Relaxed surfaces of Zr3B4Cd2 (P-3m1)

Miller indices refer to the conventional cell with roughly a = 3.2 Å, c = 29.3 Å. A slab's termination, or an adsorbate's site, needn't be the most stable one. Unless it was free, the lattice is the bulk crystal's, which may come from another functional.

A (0001) slab (8 B, 4 Cd and 6 Zr atoms), relaxed in r2SCAN:
18
Lattice="3.1874 0 0 -1.5937 2.7604 0 0 0 41.713" pbc="T T F"
Cd 1.594 0.92 7.381
Cd 0 1.84 9.911
Zr 1.594 0.92 12.469
B 0 0 14.164
B 0 1.84 14.166
Zr 1.594 0.92 15.939
B 0 0 17.726
B 0 1.84 17.722
Zr 1.594 0.92 19.451
Zr 0 1.84 22.262
B 0 0 23.987
B 1.594 0.92 23.991
Zr 0 1.84 25.774
B 0 0 27.549
B 1.594 0.92 27.547
Zr 0 1.84 29.244
Cd 1.594 0.92 31.802
Cd 0 1.84 34.332

A (01-16) slab (40 B, 20 Cd and 30 Zr atoms), relaxed in r2SCAN with the first 36 atoms held:
90
Lattice="3.1874 0 0 0 33.5158 0 0 0 27.5851" pbc="T T F"
B 1.594 33.057 11.444
Zr 0 31.098 11.499
B 0 3.996 12.087
Zr 1.594 2.002 12.162
B 0 33.509 12.246
Zr 1.594 20.313 12.338
B 0 22.242 12.3
Cd 1.594 9.042 12.394
Cd 0 14.629 12.394
Zr 0 6.382 12.848
Cd 1.594 12.066 12.792
Cd 0 17.653 12.791
B 1.594 4.453 12.886
B 1.594 26.702 12.94
Zr 0 24.694 13.023
B 1.594 22.7 13.098
B 0 27.155 13.741
Zr 1.594 29.113 13.686
B 0 0.905 13.844
Zr 1.594 32.462 13.899
B 1.594 5.36 14.487
B 1.594 1.357 14.646
Zr 0 3.366 14.562
Zr 0 21.677 14.737
B 1.594 23.606 14.699
Cd 0 10.406 14.794
Cd 1.594 15.993 14.793
Zr 1.594 7.746 15.248
Cd 0 13.431 15.192
Cd 1.594 19.017 15.191
B 0 5.817 15.286
B 0 28.066 15.339
Zr 1.594 26.058 15.423
B 0 24.064 15.498
B 1.594 28.519 16.141
Zr 0 30.477 16.086
Zr 1.594 17.811 7.359
Cd 0 12.083 7.522
Cd 0 15.108 7.713
B 0 19.481 7.662
Cd 1.594 9.585 8.208
Zr 0 22.012 8.226
B 1.594 20.005 8.303
B 1.594 23.894 8.31
B 0 24.385 8.926
Zr 1.594 26.294 8.914
Zr 1.594 29.825 8.992
B 0 31.593 9.194
Zr 0 0.633 9.756
B 1.594 2.545 9.806
B 1.594 32.126 9.825
Cd 0 7.611 9.88
Cd 1.594 13.364 9.88
B 1.594 20.904 9.89
Zr 0 18.956 9.96
Cd 1.594 16.317 10.271
B 0 3.028 10.432
Zr 1.594 4.916 10.451
Cd 0 10.814 10.529
B 0 25.342 10.551
B 0 21.356 10.681
Zr 1.594 23.34 10.676
Zr 0 27.777 11.23
B 1.594 25.8 11.334
B 1.594 2.259 16.251
Zr 0 0.28 16.355
Zr 1.594 4.72 16.909
B 0 6.707 16.907
B 0 2.716 17.033
Zr 1.594 23.135 17.144
B 0 25.027 17.145
Cd 1.594 11.73 17.191
Cd 0 17.346 17.299
Cd 0 20.357 17.562
B 1.594 7.157 17.698
Zr 0 9.111 17.651
Cd 1.594 14.847 17.842
B 1.594 25.511 17.775
Zr 0 27.423 17.83
B 1.594 29.446 17.76
B 0 29.977 18.392
Zr 1.594 31.747 18.594
Zr 1.594 1.762 18.67
B 0 3.671 18.657
B 1.594 4.159 19.273
B 1.594 8.041 19.29
Zr 0 6.042 19.359
Cd 0 12.809 19.571
B 0 8.553 19.943
Zr 1.594 10.211 20.269

A (10-16) slab (40 B, 20 Cd and 30 Zr atoms), relaxed in r2SCAN with the first 36 atoms held:
90
Lattice="3.1874 0 0 0 33.5158 0 0 0 27.4017" pbc="T T F"
B 0 19.514 11.594
Zr 1.594 28.825 11.594
B 0 30.781 11.648
Zr 1.594 21.511 11.671
B 0 23.517 11.753
Cd 0 5.859 12.3
Cd 1.594 11.446 12.3
Zr 0 17.131 12.356
B 1.594 19.062 12.396
B 1.594 0.813 12.606
Zr 0 2.744 12.646
Cd 1.594 8.429 12.702
Cd 0 14.016 12.702
B 0 29.874 13.249
Zr 1.594 31.88 13.331
B 0 0.361 13.408
B 0 22.61 13.354
Zr 1.594 24.566 13.407
B 1.594 18.15 13.994
Zr 0 27.461 13.994
B 1.594 29.417 14.048
Zr 0 20.147 14.071
B 1.594 22.153 14.152
Cd 1.594 4.495 14.699
Cd 0 10.082 14.7
Zr 1.594 15.766 14.756
B 0 17.698 14.795
Zr 1.594 1.38 15.046
B 0 32.964 15.006
Cd 0 7.065 15.102
Cd 1.594 12.652 15.102
B 1.594 28.51 15.649
Zr 0 30.516 15.731
B 1.594 21.246 15.754
Zr 0 23.202 15.807
B 1.594 32.513 15.808
Cd 0 8.414 7.369
Zr 0 5.239 7.64
B 1.594 3.557 7.95
Cd 1.594 10.895 8.075
Zr 1.594 1.059 8.532
Zr 1.594 27.131 8.505
B 0 3.072 8.605
B 0 32.689 8.611
B 0 25.417 8.768
Zr 0 30.295 9.197
B 1.594 32.208 9.239
B 1.594 20.984 9.312
Zr 0 22.885 9.276
B 1.594 24.904 9.387
Cd 1.594 7.112 9.712
Cd 0 12.861 9.724
B 0 20.474 9.915
Zr 1.594 18.593 9.99
B 0 2.158 10.187
Zr 1.594 4.115 10.258
Cd 1.594 15.359 10.323
Cd 0 9.661 10.419
B 1.594 31.245 10.86
B 1.594 1.716 10.986
B 1.594 23.971 10.952
Zr 0 33.246 10.986
Zr 0 25.956 11.076
Zr 1.594 26.071 16.325
B 0 16.795 16.416
Zr 1.594 18.78 16.416
B 0 28.056 16.45
B 0 20.782 16.542
Cd 1.594 8.85 16.982
Cd 0 3.152 17.079
Zr 0 14.396 17.144
B 1.594 16.353 17.215
Zr 0 33.434 17.412
B 1.594 31.553 17.487
Cd 1.594 5.65 17.678
Cd 0 11.399 17.69
B 0 27.123 18.015
Zr 1.594 29.142 18.126
B 0 31.042 18.09
B 0 19.819 18.163
Zr 1.594 21.732 18.205
B 1.594 26.61 18.633
B 1.594 15.439 18.796
B 1.594 19.337 18.79
Zr 0 17.452 18.87
Zr 0 24.895 18.897
Cd 0 7.616 19.326
B 0 14.954 19.452
Zr 1.594 13.272 19.762
Cd 1.594 10.097 20.033

A (10-15) slab (40 B, 20 Cd and 30 Zr atoms), relaxed in r2SCAN with the first 43 atoms held:
90
Lattice="3.1874 0 0 1.5937 32.2411 0 0 0 29.1853" pbc="T T F"
Cd 1.594 16.067 11.707
B 1.594 24.686 11.717
Cd 1.594 7.903 11.912
B 3.187 31.525 11.902
Zr 1.594 29.57 11.994
Cd 3.187 10.495 12.122
Zr 1.594 4.822 12.489
B 3.187 24.289 12.547
B 3.187 2.893 12.594
Zr 1.594 22.283 12.615
B 3.187 20.286 12.687
B 1.594 2.502 13.427
Zr 3.187 0.505 13.499
B 1.594 19.895 13.52
Zr 3.187 17.965 13.624
B 3.187 30.74 13.566
Cd 1.594 12.293 13.991
Zr 1.594 25.459 14.119
Cd 3.187 14.885 14.201
B 3.187 23.504 14.211
Cd 3.187 6.721 14.407
B 1.594 30.343 14.397
Zr 3.187 28.389 14.489
Cd 1.594 9.314 14.617
Zr 3.187 3.641 14.984
B 1.594 23.108 15.042
B 1.594 1.711 15.088
Zr 3.187 21.101 15.109
B 1.594 19.104 15.182
B 3.187 1.32 15.921
B 3.187 18.713 16.015
Zr 3.187 31.565 15.993
Zr 1.594 16.784 16.119
B 1.594 29.558 16.061
Cd 3.187 11.111 16.486
Zr 3.187 24.277 16.614
Cd 1.594 13.703 16.696
B 1.594 22.322 16.706
Cd 1.594 5.539 16.902
B 3.187 29.162 16.891
Zr 1.594 27.207 16.984
Cd 3.187 8.132 17.111
Zr 1.594 2.459 17.479
Zr 1.594 6.855 7.316
B 3.187 5.231 7.738
B 1.594 4.798 8.439
Zr 3.187 2.809 8.521
B 1.594 0.942 8.738
Cd 3.187 9.015 8.981
Zr 1.594 27.65 9.038
B 3.187 0.511 9.403
B 3.187 25.962 9.431
Zr 3.187 30.843 9.498
Cd 1.594 11.455 9.73
Zr 3.187 6.012 9.993
B 1.594 4.045 10.086
Zr 3.187 23.476 10.125
B 1.594 25.498 10.087
B 1.594 21.583 10.301
B 3.187 3.667 10.914
B 3.187 21.119 10.94
Zr 1.594 1.687 11.062
B 1.594 31.923 11.083
Zr 1.594 19.249 11.156
Cd 3.187 13.547 11.287
Zr 3.187 26.672 11.693
Zr 1.594 19.917 17.549
B 3.187 21.922 17.527
B 3.187 0.512 17.646
B 3.187 17.937 17.697
B 1.594 0.038 18.291
B 1.594 17.559 18.528
Zr 1.594 30.41 18.491
Zr 3.187 15.602 18.604
B 3.187 28.384 18.558
Cd 1.594 10.071 18.857
Zr 1.594 23.001 19.112
B 3.187 21.088 19.212
B 1.594 27.919 19.227
Cd 3.187 4.466 19.289
Cd 3.187 12.658 19.37
Zr 3.187 26.227 19.611
Cd 1.594 7.003 19.784
B 1.594 20.655 19.876
Zr 3.187 18.782 20.096
B 1.594 16.768 20.17
B 3.187 16.337 20.862
Cd 3.187 9.068 21.298
Zr 1.594 14.691 21.305
Cd 1.594 11.574 21.835

A (01-12) slab (32 B, 16 Cd and 24 Zr atoms), relaxed in r2SCAN with the first 24 atoms held:
72
Lattice="3.1874 0 0 0 29.656 0 0 0 25.8713" pbc="T T F"
B 1.594 3.935 11.448
Cd 1.594 14.322 11.353
B 1.594 23.596 11.469
B 0 7.602 11.69
B 0 27.263 11.711
Cd 0 16.876 11.806
Zr 1.594 9.439 12.278
Zr 1.594 29.134 12.293
B 0 4.103 12.353
B 0 23.77 12.373
Cd 0 12.103 12.71
Zr 1.594 6.031 12.924
Zr 1.594 25.681 12.947
Cd 0 19.608 13.161
B 0 7.941 13.499
B 0 27.608 13.518
Zr 1.594 2.578 13.578
Zr 1.594 22.272 13.593
Cd 0 14.836 14.065
B 0 4.448 14.161
B 0 24.109 14.181
B 1.594 8.116 14.402
B 1.594 27.777 14.423
Cd 1.594 17.389 14.518
Zr 1.594 5.088 7.576
Cd 0 18.808 7.816
Zr 1.594 1.851 8.039
Zr 1.594 21.457 8.081
B 0 6.822 8.204
B 0 26.727 8.481
B 0 3.545 8.755
Cd 0 13.89 8.806
Cd 1.594 16.424 8.826
B 1.594 7.081 8.93
B 0 22.933 8.905
B 1.594 26.795 8.959
B 1.594 3.677 9.639
Zr 0 8.855 9.572
Zr 0 28.749 9.571
B 1.594 23.198 9.691
Cd 1.594 11.56 9.86
Zr 0 25.132 10.21
Zr 0 5.516 10.272
Cd 1.594 19.101 10.465
Zr 0 2.083 10.756
B 1.594 7.429 10.802
B 1.594 27.138 10.808
Zr 0 21.714 10.927
Zr 0 9.997 14.945
B 1.594 4.574 15.063
B 1.594 24.283 15.069
Zr 0 29.628 15.116
Cd 1.594 12.61 15.406
Zr 0 26.195 15.599
Zr 0 6.58 15.662
Cd 1.594 20.152 16.011
B 1.594 8.513 16.181
B 1.594 28.034 16.232
Zr 0 2.962 16.3
Zr 0 22.857 16.3
B 1.594 4.916 16.912
B 1.594 24.631 16.941
B 0 8.778 16.966
Cd 1.594 15.287 17.046
Cd 0 17.821 17.066
B 0 28.167 17.117
B 0 4.985 17.39
B 0 24.89 17.667
Zr 1.594 0.204 17.832
Zr 1.594 10.254 17.79
Cd 0 12.903 18.056
Zr 1.594 26.624 18.295

A (01-16) slab (40 B, 20 Cd and 30 Zr atoms), relaxed in r2SCAN:
90
Lattice="3.1874 0 0 0 33.5158 0 0 0 26.8956" pbc="T T F"
Zr 1.594 1.864 7.425
B 0 3.538 7.71
Zr 0 6.042 8.244
B 1.594 7.924 8.284
Zr 0 24.582 8.29
B 1.594 4.052 8.357
Cd 0 13.122 8.381
Cd 1.594 18.746 8.37
Cd 1.594 21.844 8.54
B 1.594 26.237 8.633
Cd 0 16.187 8.681
Zr 1.594 10.311 8.834
B 0 8.418 8.9
Zr 1.594 28.759 9.176
B 0 30.618 9.231
B 0 26.757 9.28
Zr 0 33.075 9.687
B 1.594 31.13 9.831
B 1.594 4.958 9.926
Zr 0 2.961 10.025
B 0 9.392 10.495
B 0 5.414 10.716
Zr 1.594 7.406 10.672
Cd 0 20.101 10.679
Cd 1.594 14.544 10.774
Zr 1.594 25.735 10.927
B 0 27.669 10.866
Cd 0 23.08 11.092
Zr 0 11.802 11.175
B 1.594 9.872 11.263
Cd 1.594 17.594 11.283
B 1.594 32.124 11.407
B 1.594 28.133 11.648
Zr 0 30.116 11.612
Zr 1.594 1.02 12.119
B 0 32.584 12.181
B 0 6.338 12.325
Zr 1.594 4.402 12.398
B 1.594 10.824 12.845
Zr 0 8.818 12.98
B 1.594 6.805 13.12
Cd 1.594 21.415 13.133
Cd 0 15.926 13.218
Zr 0 27.123 13.334
B 1.594 29.044 13.264
B 0 11.292 13.632
Zr 1.594 13.213 13.561
Cd 1.594 24.41 13.678
B 0 0.015 13.775
Cd 0 18.921 13.762
Zr 1.594 31.518 13.916
B 0 29.512 14.051
Zr 0 2.419 14.497
B 1.594 0.482 14.571
B 1.594 7.752 14.715
Zr 0 5.801 14.777
B 0 12.203 15.247
Zr 1.594 10.22 15.284
B 0 8.212 15.489
Cd 0 22.742 15.613
B 0 30.465 15.633
Zr 1.594 28.534 15.721
Cd 1.594 17.257 15.804
B 1.594 12.667 16.03
Zr 0 14.602 15.969
Cd 0 25.792 16.122
B 1.594 1.407 16.18
Cd 1.594 20.236 16.216
Zr 0 32.93 16.223
B 1.594 30.944 16.4
Zr 1.594 3.859 16.87
B 0 1.863 16.97
B 0 9.207 17.064
Zr 1.594 7.262 17.208
B 1.594 13.579 17.616
B 1.594 9.718 17.665
Zr 0 11.577 17.719
B 1.594 31.918 17.995
Zr 0 30.025 18.061
Cd 1.594 24.149 18.214
B 0 14.099 18.262
Cd 0 18.492 18.355
B 0 2.769 18.539
Cd 0 21.59 18.526
Cd 1.594 27.215 18.515
Zr 1.594 15.754 18.605
B 0 32.413 18.612
Zr 1.594 0.779 18.652
B 1.594 3.282 19.186
Zr 0 4.956 19.47

A (01-15) slab (40 B, 20 Cd and 30 Zr atoms), relaxed in r2SCAN with the first 32 atoms held:
90
Lattice="3.1874 0 0 -1.5937 32.2411 0 0 0 27.3456" pbc="T T F"
B 0 6.832 11.393
B 0 28.231 11.438
Cd 1.594 11.842 12.074
B 1.594 7.229 12.223
Zr 0 9.155 12.328
B 1.594 28.622 12.271
Zr 0 30.579 12.362
Cd 0 17.413 12.489
Cd 1.594 14.828 12.696
Zr 1.594 1.662 12.823
B 0 3.619 12.914
Zr 1.594 23.086 12.857
B 0 25.012 12.962
Cd 0 20.399 13.111
B 1.594 4.011 13.747
Zr 0 6.02 13.814
B 1.594 25.409 13.792
B 1.594 8.014 13.887
Zr 0 27.403 13.866
B 1.594 29.412 13.932
Cd 0 13.023 14.569
B 0 8.411 14.717
Zr 1.594 10.337 14.823
B 0 29.804 14.765
Zr 1.594 31.761 14.856
Cd 1.594 18.595 14.984
Cd 0 16.01 15.19
Zr 0 2.844 15.318
B 1.594 4.801 15.409
Zr 0 24.268 15.351
B 1.594 26.194 15.457
Cd 1.594 21.581 15.606
Cd 0 15.243 7.445
Zr 1.594 20.959 7.706
Zr 0 31.823 7.668
Cd 1.594 12.699 7.936
Cd 0 18.24 7.865
B 0 1.224 8.091
B 0 22.6 8.132
B 1.594 1.677 8.779
Zr 0 3.676 8.844
B 1.594 23.076 8.811
Zr 0 25.089 8.886
B 1.594 5.554 9.051
B 1.594 26.942 9.112
Cd 0 10.604 9.458
B 0 5.993 9.704
Zr 1.594 7.877 9.839
B 0 27.396 9.761
Zr 1.594 29.342 9.81
Cd 1.594 16.34 9.896
Zr 0 0.432 10.347
Cd 0 13.746 10.346
B 1.594 2.445 10.416
Zr 0 21.91 10.386
Cd 1.594 19.257 10.505
B 1.594 23.855 10.461
B 0 2.829 11.242
B 0 24.25 11.281
Zr 1.594 4.826 11.38
Zr 1.594 26.227 11.431
B 0 5.178 16.245
Zr 1.594 7.194 16.249
B 0 26.6 16.276
Zr 1.594 28.597 16.299
B 0 9.175 16.402
B 0 30.592 16.437
Cd 1.594 14.167 17.056
B 1.594 9.568 17.221
Zr 1.594 0.748 17.334
Zr 0 11.518 17.319
B 1.594 30.976 17.263
Cd 0 19.757 17.58
Zr 1.594 25.54 17.847
Zr 1.594 4.074 17.871
B 0 6.02 17.918
Cd 1.594 17.227 17.946
B 0 27.428 17.962
Cd 0 22.742 18.072
B 1.594 6.472 18.566
B 1.594 27.865 18.623
Zr 0 8.327 18.794
Zr 0 29.741 18.838
B 1.594 10.333 18.875
B 1.594 31.741 18.901
Cd 0 15.066 19.511
B 0 10.795 19.565
B 0 32.192 19.589
Zr 0 1.593 20.014
Zr 1.594 12.425 20.01

A (10-16) slab (40 B, 20 Cd and 30 Zr atoms), relaxed in r2SCAN with the first 36 atoms held:
90
Lattice="3.1874 0 0 0 33.5158 0 0 0 26.7884" pbc="T T F"
B 1.594 20.878 11.288
Zr 0 30.189 11.288
B 1.594 32.145 11.341
Zr 0 22.875 11.364
B 1.594 24.881 11.446
Cd 1.594 7.223 11.993
Cd 0 12.81 11.993
Zr 1.594 18.495 12.049
B 0 20.426 12.089
B 0 2.177 12.3
Zr 1.594 4.109 12.339
Cd 0 9.793 12.395
Cd 1.594 15.38 12.396
B 1.594 31.238 12.943
B 1.594 23.974 13.047
Zr 0 33.244 13.025
B 1.594 1.725 13.101
Zr 0 25.93 13.101
B 0 19.514 13.687
Zr 1.594 28.825 13.688
B 0 30.781 13.741
Zr 1.594 21.511 13.764
B 0 23.517 13.846
Cd 0 5.859 14.393
Cd 1.594 11.446 14.393
Zr 0 17.131 14.449
B 1.594 19.062 14.489
B 1.594 0.813 14.699
Zr 0 2.744 14.739
Cd 1.594 8.429 14.795
Cd 0 14.016 14.795
B 0 29.874 15.342
B 0 22.61 15.447
Zr 1.594 31.88 15.424
B 0 0.361 15.501
Zr 1.594 24.566 15.501
Zr 1.594 6.485 7.27
B 0 4.851 7.618
Cd 0 12.214 7.855
Cd 1.594 17.946 7.933
Zr 0 2.39 8.233
Zr 0 28.502 8.196
B 1.594 0.514 8.311
B 1.594 4.376 8.289
B 1.594 26.792 8.467
B 0 0.036 8.943
Zr 1.594 31.643 8.894
Cd 0 8.589 8.957
B 0 22.387 9.012
Zr 1.594 24.263 8.967
B 0 26.279 9.085
Cd 1.594 14.202 9.439
Zr 0 19.978 9.596
B 1.594 21.867 9.615
B 1.594 3.516 9.88
Zr 0 5.497 9.918
Cd 1.594 10.918 10.08
Cd 0 16.636 10.111
B 0 25.339 10.648
B 0 32.603 10.556
Zr 1.594 1.089 10.681
B 0 3.08 10.68
Zr 1.594 27.324 10.773
Zr 0 27.431 16.016
B 1.594 18.159 16.109
Zr 0 20.151 16.107
B 1.594 29.415 16.141
B 1.594 22.152 16.233
Cd 1.594 4.603 16.677
Cd 0 10.321 16.709
Zr 1.594 15.742 16.87
B 0 17.723 16.908
Zr 1.594 1.261 17.192
B 0 32.888 17.174
Cd 0 7.037 17.349
B 1.594 28.476 17.704
Cd 1.594 12.65 17.832
B 1.594 21.204 17.845
Zr 0 30.492 17.821
B 1.594 32.368 17.777
Zr 0 23.112 17.895
B 0 27.962 18.322
B 0 16.863 18.499
B 0 20.725 18.478
Zr 1.594 18.849 18.555
Zr 1.594 26.253 18.592
Cd 0 3.293 18.855
Cd 1.594 9.025 18.933
B 1.594 16.388 19.171
Zr 0 14.754 19.518

A (10-14) slab (32 B, 16 Cd and 24 Zr atoms), relaxed in r2SCAN with the first 34 atoms held:
72
Lattice="3.1874 0 0 0 31.1595 0 0 0 27.9853" pbc="T T F"
B 0 20.99 11.622
B 0 0.321 11.661
Cd 1.594 8.585 11.841
Cd 0 11.186 11.842
B 1.594 20.667 12.483
B 1.594 31.152 12.521
Zr 1.594 26.261 12.635
Zr 1.594 5.56 12.663
Zr 0 18.752 12.742
Zr 0 29.211 12.769
B 0 3.646 12.921
B 0 24.32 12.883
Cd 1.594 13.127 13.562
Cd 0 15.728 13.563
B 1.594 23.991 13.743
B 1.594 3.323 13.782
Zr 0 1.338 14.014
Zr 0 21.996 13.971
B 1.594 20.012 14.203
B 1.594 30.503 14.242
Cd 0 7.607 14.422
Cd 1.594 10.207 14.423
B 0 19.689 15.064
B 0 30.174 15.102
Zr 0 4.582 15.244
Zr 0 25.283 15.216
Zr 1.594 17.774 15.323
Zr 1.594 28.233 15.35
B 1.594 2.667 15.502
B 1.594 23.342 15.465
Cd 0 12.149 16.143
Cd 1.594 14.75 16.145
B 0 23.013 16.324
B 0 2.344 16.364
Zr 1.594 7.171 7.343
B 0 5.586 7.891
B 1.594 5.206 8.616
Cd 0 9.447 8.83
Zr 0 3.228 8.871
B 1.594 1.38 9.229
Cd 1.594 11.925 9.349
B 0 0.996 9.916
Zr 0 27.003 9.923
Zr 0 6.538 10.084
Zr 1.594 30.255 10.199
B 1.594 4.588 10.322
B 1.594 25.351 10.457
Cd 0 14.1 10.732
Cd 1.594 16.624 11.085
B 0 4.277 11.177
B 0 24.945 11.158
Zr 1.594 22.909 11.39
Zr 1.594 2.322 11.484
Zr 1.594 21.012 16.502
Zr 1.594 0.425 16.596
B 0 19.057 16.808
B 0 29.548 16.827
Cd 1.594 6.711 16.9
Cd 0 9.234 17.253
B 1.594 29.142 17.529
B 1.594 18.746 17.663
Zr 1.594 24.239 17.786
Zr 0 16.796 17.901
B 0 22.338 18.069
Zr 0 27.49 18.062
Cd 1.594 11.409 18.637
B 1.594 21.954 18.757
Zr 0 20.107 19.114
Cd 0 13.887 19.155
B 1.594 18.128 19.369
B 0 17.748 20.095
Zr 1.594 16.163 20.642

A (10-15) slab (40 B, 20 Cd and 30 Zr atoms), relaxed in r2SCAN:
90
Lattice="3.1874 0 0 1.5937 32.2411 0 0 0 26.7338" pbc="T T F"
Zr 1.594 4.076 7.463
B 3.187 5.89 7.5
B 3.187 2.197 7.727
Zr 1.594 21.734 7.779
B 3.187 23.354 7.866
Cd 3.187 15.846 8.068
Zr 3.187 28.834 8.177
Cd 1.594 10.326 8.33
B 1.594 1.767 8.384
Cd 1.594 18.417 8.378
Cd 3.187 12.916 8.512
Zr 1.594 32.105 8.456
B 1.594 27.163 8.588
Zr 1.594 7.15 8.668
B 3.187 5.228 9.1
Zr 1.594 24.648 9.194
B 3.187 26.693 9.241
B 3.187 22.661 9.439
B 1.594 4.897 9.914
B 1.594 0.917 10.045
Zr 3.187 2.917 10.049
Zr 3.187 20.323 10.25
B 1.594 22.25 10.214
Cd 1.594 14.639 10.595
Cd 3.187 9.056 10.763
Zr 1.594 27.836 10.841
B 3.187 0.501 10.857
Cd 3.187 17.19 10.915
B 3.187 25.86 10.871
Zr 3.187 30.784 10.897
Cd 1.594 11.67 11.172
Zr 3.187 6.047 11.443
B 1.594 4.136 11.599
B 1.594 25.449 11.689
B 1.594 21.434 11.837
Zr 3.187 23.45 11.796
B 3.187 3.742 12.425
Zr 1.594 1.718 12.485
B 1.594 31.949 12.515
Zr 1.594 19.104 12.744
B 3.187 21.035 12.656
Cd 3.187 13.47 13.082
Cd 1.594 7.95 13.323
Zr 3.187 26.582 13.296
B 3.187 31.55 13.349
Cd 1.594 16.019 13.411
B 1.594 24.661 13.385
Zr 1.594 29.628 13.438
Cd 3.187 10.499 13.652
Zr 1.594 4.865 13.99
B 3.187 2.934 14.077
Zr 1.594 22.252 14.249
B 3.187 24.262 14.219
B 3.187 20.227 14.309
Zr 3.187 0.52 14.938
B 1.594 2.536 14.897
B 3.187 30.762 15.044
B 1.594 19.834 15.135
Zr 3.187 17.923 15.29
Cd 1.594 12.299 15.562
Cd 3.187 6.78 15.819
Zr 1.594 25.427 15.836
B 3.187 23.469 15.877
Zr 3.187 28.375 15.893
B 1.594 30.351 15.863
Cd 3.187 14.913 15.971
Cd 1.594 9.33 16.139
B 1.594 1.72 16.52
Zr 3.187 3.647 16.484
Zr 3.187 21.053 16.685
B 1.594 23.052 16.689
B 1.594 19.072 16.82
B 3.187 1.308 17.295
B 1.594 29.518 17.493
Zr 3.187 31.563 17.539
B 3.187 18.742 17.633
Zr 1.594 16.819 18.066
B 3.187 29.047 18.146
Cd 3.187 11.053 18.222
B 1.594 22.202 18.349
Zr 3.187 24.106 18.278
Cd 1.594 5.552 18.356
Cd 1.594 13.643 18.403
Zr 1.594 27.376 18.557
Cd 3.187 8.123 18.665
B 3.187 0.616 18.867
Zr 1.594 2.236 18.955
B 3.187 21.772 19.007
B 3.187 18.079 19.234
Zr 1.594 19.894 19.271

A (01-14) slab (32 B, 16 Cd and 24 Zr atoms), relaxed in r2SCAN with the first 34 atoms held:
72
Lattice="3.1874 0 0 0 31.1595 0 0 0 26.2645" pbc="T T F"
Zr 0 0.66 10.914
Zr 1.594 8.169 11.021
Cd 0 10.867 10.982
B 1.594 2.604 11.162
B 1.594 23.275 11.2
Zr 0 25.257 11.433
B 1.594 27.254 11.66
Cd 0 13.794 11.841
Cd 1.594 16.387 11.842
B 0 2.927 12.023
Zr 1.594 4.924 12.25
B 0 6.906 12.483
B 0 27.578 12.522
Cd 1.594 19.314 12.701
Zr 0 22.013 12.663
Zr 1.594 29.521 12.769
B 1.594 23.924 12.922
B 1.594 7.235 13.342
Zr 1.594 1.638 13.495
Zr 0 9.147 13.602
Cd 1.594 11.845 13.563
B 0 3.582 13.743
B 0 24.253 13.781
Zr 1.594 26.235 14.014
B 0 28.232 14.241
Cd 1.594 14.772 14.422
Cd 0 17.365 14.423
B 1.594 3.905 14.604
Zr 0 5.903 14.831
B 1.594 7.884 15.064
B 1.594 28.556 15.103
Zr 1.594 22.991 15.244
Cd 0 20.292 15.282
Zr 0 30.499 15.35
Zr 0 20.336 7.325
Cd 1.594 17.68 7.587
B 1.594 21.926 7.899
Zr 1.594 0.007 8.186
B 0 22.328 8.62
B 0 1.616 8.728
Cd 0 15.458 8.932
Zr 1.594 24.32 8.859
B 0 26.172 9.204
Cd 1.594 12.959 9.412
B 1.594 2.006 9.453
Zr 0 4 9.683
B 1.594 26.576 9.887
B 1.594 5.866 10.012
Cd 0 18.379 10.142
Zr 1.594 21.029 10.087
Zr 0 28.502 10.143
B 0 22.963 10.329
B 0 6.269 10.697
B 0 24.891 15.568
B 0 8.196 15.935
Zr 0 2.658 16.122
Cd 0 12.78 16.123
Zr 1.594 10.13 16.177
B 1.594 25.293 16.252
B 1.594 4.583 16.378
Zr 0 27.16 16.582
B 1.594 29.154 16.811
Cd 1.594 18.2 16.852
B 0 4.987 17.061
Cd 0 15.702 17.332
Zr 1.594 6.839 17.405
B 0 29.543 17.537
B 0 8.831 17.645
Zr 1.594 31.152 18.079
B 1.594 9.234 18.366
Cd 1.594 13.48 18.677
Zr 0 10.824 18.939

A (10-13) slab (32 B, 16 Cd and 24 Zr atoms), relaxed in r2SCAN with the first 28 atoms held:
72
Lattice="3.1874 0 0 1.5937 30.2915 0 0 0 25.6781" pbc="T T F"
B 3.187 1.502 11.04
Cd 3.187 14.677 10.958
B 3.187 21.591 11.01
B 1.594 5.176 11.127
Zr 3.187 29.88 11.453
Zr 1.594 26.929 11.57
B 1.594 21.343 11.896
B 3.187 4.927 12.013
B 3.187 25.017 11.983
Cd 3.187 11.842 12.065
Cd 1.594 9.25 12.285
Zr 3.187 19.457 12.316
Zr 1.594 2.969 12.413
B 3.187 1.001 12.81
B 1.594 24.763 12.868
Zr 3.187 22.794 13.265
Zr 1.594 6.307 13.362
Cd 3.187 16.514 13.393
Cd 1.594 13.922 13.613
B 1.594 0.747 13.695
B 1.594 20.837 13.665
B 3.187 4.421 13.782
Zr 1.594 29.126 14.108
Zr 3.187 26.175 14.226
B 3.187 20.588 14.551
B 1.594 24.262 14.639
B 1.594 4.172 14.668
Cd 1.594 11.087 14.72
B 3.187 2.335 7.845
Zr 1.594 7.612 8.007
Zr 3.187 24.278 8.056
B 1.594 2.238 8.326
Cd 1.594 15.345 8.311
Cd 3.187 17.952 8.256
B 1.594 22.52 8.492
B 3.187 6.05 8.625
Zr 3.187 0.258 8.815
Zr 3.187 27.571 8.898
B 3.187 22.158 9.189
Cd 1.594 12.536 9.316
B 1.594 5.716 9.385
Cd 3.187 9.969 9.389
B 1.594 25.739 9.376
Zr 1.594 20.307 9.582
Zr 3.187 3.754 9.738
B 1.594 1.738 10.158
B 3.187 25.479 10.221
Zr 1.594 23.571 10.679
Zr 3.187 7.105 10.754
Cd 1.594 17.258 10.857
Cd 3.187 8.506 14.821
Zr 1.594 18.659 14.924
Zr 3.187 2.192 14.999
B 1.594 0.285 15.457
B 3.187 24.026 15.52
Zr 1.594 22.01 15.94
Zr 3.187 5.457 16.096
B 3.187 0.025 16.302
Cd 1.594 15.795 16.289
B 3.187 20.047 16.293
Cd 3.187 13.228 16.362
B 1.594 3.605 16.489
Zr 3.187 28.484 16.781
Zr 1.594 25.506 16.863
B 1.594 19.713 17.053
B 3.187 3.243 17.187
Cd 1.594 7.811 17.422
Cd 3.187 10.418 17.367
B 3.187 23.526 17.352
Zr 1.594 1.486 17.622
Zr 3.187 18.151 17.671
B 1.594 23.429 17.833
